Relaxed surfaces of Sc4SbS3 (P63/mmc)

Miller indices refer to the conventional cell with roughly a = 3.8 Å, c = 25.4 Å. A slab's termination, or an adsorbate's site, needn't be the most stable one. Unless it was free, the lattice is the bulk crystal's, which may come from another functional.

A (10-17) slab (30 S, 10 Sb and 40 Sc atoms), relaxed in r2SCAN+rVV10 with the first 32 atoms held:
80
Lattice="3.7539 0 0 1.877 33.9024 0 0 0 27.9822" pbc="T T F"
Sb 3.754 16.88 11.868
S 1.877 25.173 12.069
Sb 3.754 33.467 12.269
Sc 3.754 30.604 12.6
Sc 3.754 1.701 12.742
Sc 1.877 22.607 12.668
S 1.877 3.491 12.901
Sc 3.754 5.292 13.07
S 3.754 28.086 13.244
S 1.877 7.131 13.274
S 1.877 20.079 13.303
Sc 3.754 8.97 13.477
S 1.877 10.771 13.646
Sc 3.754 12.561 13.805
Sc 1.877 17.561 13.947
Sc 3.754 25.558 13.879
Sb 1.877 14.697 14.278
S 3.754 22.991 14.478
Sb 1.877 31.285 14.679
Sc 1.877 28.421 15.01
Sc 3.754 20.424 15.078
Sc 3.754 33.421 15.152
S 3.754 1.309 15.311
Sc 1.877 3.109 15.48
S 3.754 4.949 15.683
S 3.754 17.897 15.713
S 1.877 25.903 15.654
Sc 1.877 6.788 15.887
S 3.754 8.589 16.055
Sc 1.877 10.379 16.215
Sc 1.877 23.376 16.289
Sc 3.754 15.379 16.357
Sb 1.877 3.911 7.203
Sc 1.877 1.041 7.949
Sc 3.754 6.067 7.989
S 1.877 7.861 7.99
S 1.877 11.455 8.35
S 3.754 32.355 8.396
Sc 3.754 9.6 8.494
S 1.877 15.128 8.75
Sc 3.754 13.244 8.863
Sc 3.754 16.966 9.109
Sb 1.877 19.249 9.099
Sc 1.877 22.105 9.301
Sc 3.754 29.872 9.342
S 3.754 27.302 9.623
Sb 3.754 1.726 9.855
Sc 1.877 3.886 10.214
Sc 1.877 32.708 10.155
Sc 3.754 24.806 10.359
S 3.754 5.66 10.498
Sc 1.877 7.463 10.633
S 3.754 9.302 10.937
S 3.754 22.261 10.948
S 1.877 30.251 10.9
Sc 1.877 11.183 11.035
S 3.754 12.939 11.307
Sc 1.877 14.705 11.392
Sc 3.754 19.741 11.379
Sc 1.877 27.733 11.394
Sb 3.754 12.506 16.784
S 1.877 20.827 16.775
Sc 3.754 26.079 17.251
Sb 3.754 28.915 17.415
Sc 1.877 31.195 17.443
Sc 1.877 18.342 17.524
Sc 3.754 0.991 17.738
S 3.754 33.016 17.814
S 1.877 15.757 18.026
Sc 3.754 4.606 18.101
S 3.754 23.703 18.1
S 1.877 2.774 18.21
Sc 3.754 21.162 18.324
S 1.877 6.358 18.548
Sc 3.754 8.142 18.551
Sc 1.877 13.162 19.017
Sb 1.877 10.231 19.301
S 3.754 18.802 19.302
Sc 3.754 16.252 19.557
S 3.754 13.982 20.518
